Relaxed structures: I41/amd Sn(101) on P-3m1 ZrTe2(0001)

4 cells of Sn(101) on 6 of ZrTe2(0001), with [10-1] along [1-100]; the film is strained by +3.9% and +2.5% in the plane and −2.8% along its normal. The learned potential PET-MAD placed the film on the substrate, for up to three pairs of terminations. DFT then relaxed up to 6 Å on each side of the interface, with the rest of the substrate held and the rest of the film rigid, and the same atoms of each slab alone.

The interface (Sn40Te24Zr12), relaxed in r2SCAN+rVV10:
76
Lattice="0 6.9083 0 -11.9655 0 0 0 0 38.4" pbc="T T F"
Te -9.978 1.147 7.053
Te -5.989 1.147 7.053
Te -2.001 1.147 7.053
Te -7.983 4.601 7.053
Te -3.995 4.601 7.053
Te -0.006 4.601 7.053
Zr -9.985 3.439 8.821
Zr -5.996 3.439 8.821
Zr -2.007 3.439 8.821
Zr -7.99 6.893 8.821
Zr -4.002 6.893 8.821
Zr -0.013 6.893 8.821
Te -7.989 2.299 10.584
Te -4 2.299 10.584
Te -0.012 2.299 10.584
Te -9.983 5.753 10.584
Te -5.995 5.753 10.584
Te -2.006 5.753 10.584
Te -9.979 1.167 13.775
Te -5.984 1.184 13.78
Te -2.015 1.176 13.777
Te -7.973 4.632 13.777
Te -4.008 4.638 13.78
Te -0.01 4.62 13.775
Zr -7.967 0.029 15.53
Zr -4.005 0.027 15.542
Zr -0.022 0.013 15.511
Zr -9.964 3.469 15.512
Zr -5.987 3.479 15.543
Zr -2.025 3.481 15.527
Te -7.993 2.313 17.319
Te -3.984 2.315 17.334
Te -0.012 2.312 17.283
Te -9.976 5.766 17.288
Te -6.003 5.769 17.334
Te -2.001 5.767 17.315
Sn -0.404 2.058 20.423
Sn -9.42 5.51 20.427
Sn -6.425 2.051 20.499
Sn -3.384 5.502 20.488
Sn -3.412 1.592 20.685
Sn -6.403 5.051 20.667
Sn -9.399 1.577 20.774
Sn -0.417 5.029 20.79
Sn -6.402 0.174 23.046
Sn -0.425 0.229 23.096
Sn -3.418 3.636 23.053
Sn -9.393 3.679 23.091
Sn -6.406 3.299 23.444
Sn -0.422 3.348 23.443
Sn -9.396 6.799 23.44
Sn -3.413 6.762 23.44
Sn -9.398 2.006 25.711
Sn -3.415 2.006 25.711
Sn -6.406 5.46 25.711
Sn -0.423 5.46 25.711
Sn -6.409 1.589 26.344
Sn -0.426 1.589 26.344
Sn -9.4 5.044 26.344
Sn -3.417 5.044 26.344
Sn -9.399 0.306 28.553
Sn -3.416 0.306 28.553
Sn -6.407 3.76 28.553
Sn -0.425 3.76 28.553
Sn -9.398 3.414 28.993
Sn -3.415 3.414 28.993
Sn -6.407 6.869 28.993
Sn -0.424 6.869 28.993
Sn -6.402 2.136 31.174
Sn -0.42 2.136 31.174
Sn -9.394 5.59 31.174
Sn -3.411 5.59 31.174
Sn -9.396 1.637 31.494
Sn -3.413 1.637 31.494
Sn -6.404 5.091 31.494
Sn -0.422 5.091 31.494

The strained slab of I41/amd Sn(101) alone (Sn40), relaxed in r2SCAN+rVV10:
40
Lattice="0 6.9083 0 -11.9655 0 0 0 0 24" pbc="T T F"
Sn -6.401 2.108 6.469
Sn -0.418 2.108 6.469
Sn -9.392 5.562 6.469
Sn -3.41 5.562 6.469
Sn -9.392 1.626 6.691
Sn -3.409 1.626 6.69
Sn -6.4 5.08 6.69
Sn -0.418 5.08 6.69
Sn -6.401 0.261 8.998
Sn -0.418 0.261 8.998
Sn -9.393 3.715 8.998
Sn -3.41 3.715 8.998
Sn -6.402 3.387 9.386
Sn -0.419 3.387 9.386
Sn -9.392 6.841 9.386
Sn -3.41 6.842 9.386
Sn -9.397 2.087 11.677
Sn -3.414 2.087 11.677
Sn -6.405 5.541 11.677
Sn -0.423 5.541 11.677
Sn -6.408 1.671 12.309
Sn -0.425 1.671 12.309
Sn -9.399 5.125 12.309
Sn -3.416 5.125 12.309
Sn -9.398 0.387 14.518
Sn -3.415 0.387 14.518
Sn -6.406 3.841 14.518
Sn -0.424 3.841 14.518
Sn -6.406 0.041 14.959
Sn -0.423 0.041 14.959
Sn -9.397 3.495 14.959
Sn -3.414 3.495 14.959
Sn -6.402 2.217 17.14
Sn -0.419 2.217 17.14
Sn -9.393 5.671 17.14
Sn -3.41 5.671 17.14
Sn -9.395 1.718 17.46
Sn -3.412 1.718 17.46
Sn -6.404 5.172 17.46
Sn -0.421 5.172 17.46
